Relaxed crystal structures

LiAl3 (Pm-3m), relaxed in r2SCAN+rVV10:
{"group": "Pm-3m", "cell": {"a": 3.995}, "sites": [["Li", "1a", 0, 0, 0], ["Al", "3c", 0, 0.5, 0.5]]}

CaPb3 (Pm-3m), relaxed in r2SCAN+rVV10:
{"group": "Pm-3m", "cell": {"a": 4.878}, "sites": [["Ca", "1a", 0, 0, 0], ["Pb", "3c", 0, 0.5, 0.5]]}

BaBi3 (Pm-3m), relaxed in r2SCAN+rVV10:
{"group": "Pm-3m", "cell": {"a": 5.108}, "sites": [["Ba", "1a", 0, 0, 0], ["Bi", "3c", 0, 0.5, 0.5]]}

BaPb3 (Pm-3m), relaxed in r2SCAN+rVV10:
{"group": "Pm-3m", "cell": {"a": 5.065}, "sites": [["Ba", "1a", 0, 0, 0], ["Pb", "3c", 0, 0.5, 0.5]]}

Pb3Sn (Pm-3m), relaxed in r2SCAN+rVV10:
{"group": "Pm-3m", "cell": {"a": 4.918}, "sites": [["Sn", "1a", 0, 0, 0], ["Pb", "3c", 0, 0.5, 0.5]]}

InPb3 (Pm-3m), relaxed in r2SCAN+rVV10:
{"group": "Pm-3m", "cell": {"a": 4.898}, "sites": [["In", "1a", 0, 0, 0], ["Pb", "3c", 0, 0.5, 0.5]]}

RaPb3 (Pm-3m), relaxed in r2SCAN+rVV10:
{"group": "Pm-3m", "cell": {"a": 5.16}, "sites": [["Ra", "1a", 0, 0, 0], ["Pb", "3c", 0, 0.5, 0.5]]}

NaPb3 (Pm-3m), relaxed in r2SCAN+rVV10:
{"group": "Pm-3m", "cell": {"a": 4.858}, "sites": [["Na", "1a", 0, 0, 0], ["Pb", "3c", 0, 0.5, 0.5]]}
